Relaxed structures from a DFT study of CH3CHCHCCH adsorbed on Mo(321)

They can include metastable forms and reference structures, such as a clean host or a free molecule. Learned potentials proposed many of the starting structures, and made any amorphous part.

A slab (C5H6Mo66), relaxed in rev-vdW-DF2 with the first 30 atoms held:
77
Lattice="9.9571 0 0 -1.9914 11.1768 0 0 0 25" pbc="T T F"
Mo 0 0 6
Mo 7.966 1.863 6
Mo 5.974 3.726 6
Mo 3.983 5.588 6
Mo 1.991 7.451 6
Mo 0 9.314 6
Mo 2.987 0.532 6.841
Mo 0.996 2.395 6.841
Mo 8.961 4.258 6.841
Mo 6.97 6.121 6.841
Mo 4.978 7.983 6.841
Mo 2.987 9.846 6.841
Mo 5.974 1.065 7.683
Mo 3.983 2.927 7.683
Mo 1.991 4.79 7.683
Mo 0 6.653 7.683
Mo 7.966 8.516 7.683
Mo 5.974 10.379 7.683
Mo 8.961 1.597 8.525
Mo 6.97 3.46 8.525
Mo 4.978 5.322 8.525
Mo 2.987 7.185 8.525
Mo 0.996 9.048 8.525
Mo -0.996 10.911 8.525
Mo 3.983 0.266 9.366
Mo 1.991 2.129 9.366
Mo 0 3.992 9.366
Mo 7.966 5.854 9.366
Mo 5.974 7.717 9.366
Mo 3.983 9.58 9.366
Mo 6.989 0.789 10.202
Mo 5.005 2.652 10.224
Mo 3.009 4.523 10.207
Mo 1.011 6.378 10.213
Mo -0.983 8.242 10.212
Mo 6.989 10.11 10.236
Mo 2.024 8.75 11.049
Mo 0.04 1.304 11.077
Mo 8.008 3.164 11.077
Mo 6.02 5.035 11.067
Mo 4.021 6.891 11.068
Mo 0.039 10.627 11.072
Mo 3.038 1.855 11.886
Mo 1.037 3.688 11.911
Mo -0.972 5.578 11.906
Mo 6.991 7.439 11.921
Mo 4.99 9.296 11.857
Mo 3.025 11.156 11.905
Mo 7.933 0.521 12.796
Mo 5.996 2.393 12.763
Mo 4.014 4.255 12.77
Mo 2 6.098 12.757
Mo 0.011 7.97 12.755
Mo 7.993 9.823 12.786
Mo 1.009 10.369 13.45
Mo 8.955 2.962 13.521
Mo 6.954 4.836 13.492
Mo 4.939 6.633 13.489
Mo 2.999 8.511 13.473
Mo 0.96 1.026 13.567
Mo 3.913 1.593 14.207
Mo 2.006 3.435 14.228
Mo -0.007 5.281 14.211
Mo 3.889 10.863 14.235
Mo 7.937 7.196 14.343
Mo 5.972 9.023 14.289
C 9.004 1.154 14.712
C 7.391 10.93 14.748
H -0.508 7.686 15.607
H 8.667 1.582 15.678
C 6.992 10.128 15.882
C 7.439 8.735 16.115
H -0.431 9.376 16.073
C -1.025 8.473 16.28
H 6.412 10.62 16.675
H 6.865 8.275 16.93
H -0.807 8.092 17.289

A slab (C5H6Mo66), relaxed in rev-vdW-DF2 with the first 30 atoms held:
77
Lattice="9.9571 0 0 -1.9914 11.1768 0 0 0 25" pbc="T T F"
Mo 0 0 6
Mo 7.966 1.863 6
Mo 5.974 3.726 6
Mo 3.983 5.588 6
Mo 1.991 7.451 6
Mo 0 9.314 6
Mo 2.987 0.532 6.841
Mo 0.996 2.395 6.841
Mo 8.961 4.258 6.841
Mo 6.97 6.121 6.841
Mo 4.978 7.983 6.841
Mo 2.987 9.846 6.841
Mo 5.974 1.065 7.683
Mo 3.983 2.927 7.683
Mo 1.991 4.79 7.683
Mo 0 6.653 7.683
Mo 7.966 8.516 7.683
Mo 5.974 10.379 7.683
Mo 8.961 1.597 8.525
Mo 6.97 3.46 8.525
Mo 4.978 5.322 8.525
Mo 2.987 7.185 8.525
Mo 0.996 9.048 8.525
Mo -0.996 10.911 8.525
Mo 3.983 0.266 9.366
Mo 1.991 2.129 9.366
Mo 0 3.992 9.366
Mo 7.966 5.854 9.366
Mo 5.974 7.717 9.366
Mo 3.983 9.58 9.366
Mo 6.997 0.791 10.219
Mo 5.003 2.65 10.216
Mo 3.003 4.516 10.208
Mo 1.016 6.384 10.211
Mo -0.976 8.25 10.209
Mo 6.984 10.111 10.23
Mo 0.039 1.305 11.061
Mo 8.006 3.165 11.072
Mo 6.011 5.028 11.063
Mo 4.02 6.896 11.065
Mo 2.033 8.765 11.071
Mo 0.032 10.643 11.09
Mo 3.044 1.856 11.902
Mo 1.03 3.694 11.904
Mo -0.954 5.574 11.895
Mo 7.001 7.409 11.894
Mo 5.004 9.294 11.91
Mo 3.021 11.171 11.9
Mo 8.004 0.56 12.822
Mo 5.996 2.383 12.784
Mo 4.009 4.254 12.758
Mo 2.005 6.116 12.758
Mo 0.02 7.987 12.767
Mo 7.999 9.807 12.766
Mo 8.938 3.034 13.485
Mo 6.93 4.825 13.496
Mo 4.938 6.63 13.498
Mo 2.995 8.52 13.488
Mo 0.966 10.362 13.511
Mo 1.001 1.105 13.614
Mo 3.993 1.604 14.241
Mo 1.956 3.493 14.211
Mo -0.018 5.337 14.234
Mo 7.931 7.126 14.231
Mo 6.02 8.998 14.23
Mo 3.935 10.932 14.236
C 7.355 10.837 14.695
C 5.946 11.066 15.021
H 0.003 9.968 15.329
C -0.189 11.085 15.498
C 0.391 0.207 15.58
H 7.773 0.43 15.974
H 3.709 0.704 16.331
H 0.051 0.853 16.401
C 2.65 0.482 16.623
H 2.206 1.4 17.033
H 0.771 10.925 17.439

A slab (C5H6Mo66), relaxed in rev-vdW-DF2 with the first 30 atoms held:
77
Lattice="9.9571 0 0 -1.9914 11.1768 0 0 0 25" pbc="T T F"
Mo 0 0 6
Mo 7.966 1.863 6
Mo 5.974 3.726 6
Mo 3.983 5.588 6
Mo 1.991 7.451 6
Mo 0 9.314 6
Mo 2.987 0.532 6.841
Mo 0.996 2.395 6.841
Mo 8.961 4.258 6.841
Mo 6.97 6.121 6.841
Mo 4.978 7.983 6.841
Mo 2.987 9.846 6.841
Mo 5.974 1.065 7.683
Mo 3.983 2.927 7.683
Mo 1.991 4.79 7.683
Mo 0 6.653 7.683
Mo 7.966 8.516 7.683
Mo 5.974 10.379 7.683
Mo 8.961 1.597 8.525
Mo 6.97 3.46 8.525
Mo 4.978 5.322 8.525
Mo 2.987 7.185 8.525
Mo 0.996 9.048 8.525
Mo -0.996 10.911 8.525
Mo 3.983 0.266 9.366
Mo 1.991 2.129 9.366
Mo 0 3.992 9.366
Mo 7.966 5.854 9.366
Mo 5.974 7.717 9.366
Mo 3.983 9.58 9.366
Mo 6.996 0.786 10.229
Mo 4.991 2.648 10.22
Mo 3.008 4.516 10.218
Mo 1.016 6.381 10.21
Mo -0.975 8.246 10.204
Mo 6.973 10.112 10.232
Mo 7.984 3.171 11.037
Mo 0.04 1.302 11.079
Mo 6.001 5.029 11.069
Mo 4.021 6.901 11.061
Mo 2.034 8.757 11.068
Mo 0.04 10.625 11.065
Mo 3.024 1.865 11.911
Mo 1.023 3.692 11.915
Mo -0.956 5.599 11.892
Mo 7.003 7.408 11.88
Mo 4.991 9.289 11.914
Mo 3.025 11.17 11.894
Mo 5.976 2.375 12.749
Mo 4.012 4.259 12.778
Mo 2.025 6.1 12.773
Mo 0.043 7.986 12.759
Mo 7.998 9.765 12.758
Mo 8.003 0.551 12.898
Mo 8.924 3.091 13.49
Mo 6.947 4.809 13.491
Mo 4.946 6.667 13.5
Mo 2.967 8.508 13.481
Mo 1.02 10.395 13.483
Mo 0.982 0.932 13.553
Mo 3.943 1.593 14.196
Mo 1.833 3.377 14.239
Mo -0.033 5.454 14.245
Mo 7.945 7.148 14.244
Mo 6.004 8.933 14.238
Mo 4.086 10.864 14.347
C 9.081 1.242 14.721
C 0.127 2.173 15.179
C 7.884 0.749 15.423
H 7.34 1.563 15.928
C 5.634 10.572 15.917
H 6.559 9.934 16.06
H 0.223 2.331 16.265
H 3.577 10.746 16.675
C 4.607 10.461 17.029
H 4.521 9.431 17.398
H 4.817 11.145 17.869

A slab (C5H6Mo66), relaxed in rev-vdW-DF2 with the first 30 atoms held:
77
Lattice="9.9571 0 0 -1.9914 11.1768 0 0 0 25" pbc="T T F"
Mo 0 0 6
Mo 7.966 1.863 6
Mo 5.974 3.726 6
Mo 3.983 5.588 6
Mo 1.991 7.451 6
Mo 0 9.314 6
Mo 2.987 0.532 6.841
Mo 0.996 2.395 6.841
Mo 8.961 4.258 6.841
Mo 6.97 6.121 6.841
Mo 4.978 7.983 6.841
Mo 2.987 9.846 6.841
Mo 5.974 1.065 7.683
Mo 3.983 2.927 7.683
Mo 1.991 4.79 7.683
Mo 0 6.653 7.683
Mo 7.966 8.516 7.683
Mo 5.974 10.379 7.683
Mo 8.961 1.597 8.525
Mo 6.97 3.46 8.525
Mo 4.978 5.322 8.525
Mo 2.987 7.185 8.525
Mo 0.996 9.048 8.525
Mo -0.996 10.911 8.525
Mo 3.983 0.266 9.366
Mo 1.991 2.129 9.366
Mo 0 3.992 9.366
Mo 7.966 5.854 9.366
Mo 5.974 7.717 9.366
Mo 3.983 9.58 9.366
Mo 6.985 0.796 10.211
Mo 5.002 2.661 10.218
Mo 3.008 4.521 10.222
Mo 1.011 6.375 10.213
Mo -0.972 8.241 10.216
Mo 6.99 10.103 10.217
Mo 4.007 6.893 11.024
Mo 0.036 1.305 11.067
Mo 7.994 3.179 11.077
Mo 6.008 5.038 11.089
Mo 2.029 8.755 11.071
Mo 0.046 10.627 11.065
Mo 5.01 0 11.893
Mo 3.026 1.839 11.901
Mo 1.028 3.697 11.904
Mo -0.963 5.574 11.919
Mo 7.009 7.445 11.917
Mo 4.997 9.296 11.871
Mo 7.979 0.515 12.762
Mo 5.991 2.371 12.785
Mo 3.99 4.24 12.758
Mo 2.03 6.097 12.761
Mo 0.07 7.981 12.769
Mo 8.029 9.824 12.772
Mo 2.995 8.551 13.44
Mo 0.96 1.071 13.492
Mo 8.934 2.956 13.483
Mo 4.928 6.675 13.522
Mo 0.989 10.424 13.484
Mo 6.946 4.811 13.581
Mo 3.964 1.557 14.226
Mo 1.96 3.417 14.211
Mo -0.014 5.307 14.224
Mo 7.962 7.126 14.248
Mo 6.015 9.156 14.278
Mo 3.996 10.88 14.316
C 6.242 5.994 15.325
C 5.818 7.346 15.44
H 6.111 5.332 16.197
H 3.804 9.344 16.161
C 4.894 9.594 16.243
C 5.767 8.426 16.378
H 6.679 0.521 16.82
H 6.546 8.478 17.151
C 5.171 10.765 17.173
H 6.248 10.974 17.229
H 4.785 10.578 18.19

A slab (C5H6Mo66), relaxed in rev-vdW-DF2 with the first 30 atoms held:
77
Lattice="9.9571 0 0 -1.9914 11.1768 0 0 0 25" pbc="T T F"
Mo 0 0 6
Mo 7.966 1.863 6
Mo 5.974 3.726 6
Mo 3.983 5.588 6
Mo 1.991 7.451 6
Mo 0 9.314 6
Mo 2.987 0.532 6.841
Mo 0.996 2.395 6.841
Mo 8.961 4.258 6.841
Mo 6.97 6.121 6.841
Mo 4.978 7.983 6.841
Mo 2.987 9.846 6.841
Mo 5.974 1.065 7.683
Mo 3.983 2.927 7.683
Mo 1.991 4.79 7.683
Mo 0 6.653 7.683
Mo 7.966 8.516 7.683
Mo 5.974 10.379 7.683
Mo 8.961 1.597 8.525
Mo 6.97 3.46 8.525
Mo 4.978 5.322 8.525
Mo 2.987 7.185 8.525
Mo 0.996 9.048 8.525
Mo -0.996 10.911 8.525
Mo 3.983 0.266 9.366
Mo 1.991 2.129 9.366
Mo 0 3.992 9.366
Mo 7.966 5.854 9.366
Mo 5.974 7.717 9.366
Mo 3.983 9.58 9.366
Mo 6.996 0.79 10.219
Mo 4.992 2.65 10.221
Mo 3.008 4.517 10.223
Mo 1.016 6.374 10.215
Mo -0.977 8.236 10.204
Mo 6.979 10.106 10.214
Mo 7.987 3.175 11.042
Mo 0.051 10.618 11.047
Mo 0.035 1.308 11.069
Mo 6.004 5.029 11.075
Mo 4.019 6.895 11.075
Mo 2.035 8.749 11.065
Mo 3.034 1.862 11.911
Mo 1.013 3.687 11.927
Mo -0.967 5.584 11.905
Mo 6.988 7.419 11.913
Mo 5.01 9.298 11.871
Mo 3.031 11.163 11.89
Mo 8.014 9.767 12.728
Mo 8.034 0.54 12.817
Mo 5.989 2.388 12.758
Mo 4.002 4.265 12.786
Mo 2.018 6.084 12.778
Mo 0.058 7.969 12.765
Mo 1.008 0.939 13.508
Mo 8.888 3.039 13.547
Mo 6.944 4.79 13.496
Mo 4.955 6.689 13.5
Mo 3.015 8.528 13.487
Mo 1.004 10.385 13.47
Mo 3.951 1.58 14.214
Mo 7.963 7.15 14.247
Mo 3.937 10.895 14.223
Mo 1.814 3.359 14.25
Mo -0.051 5.428 14.255
Mo 6.051 9.074 14.293
C 9.07 1.133 14.684
C 0.09 2.065 15.183
C 8.174 0.149 15.352
H 7.264 0.638 15.8
H -1.112 10.454 15.906
C 6.695 10.165 16.092
H 0.229 2.16 16.271
C 8.1 10.139 16.655
H 5.941 9.784 16.806
H -1.579 9.123 16.979
H -1.763 10.808 17.531
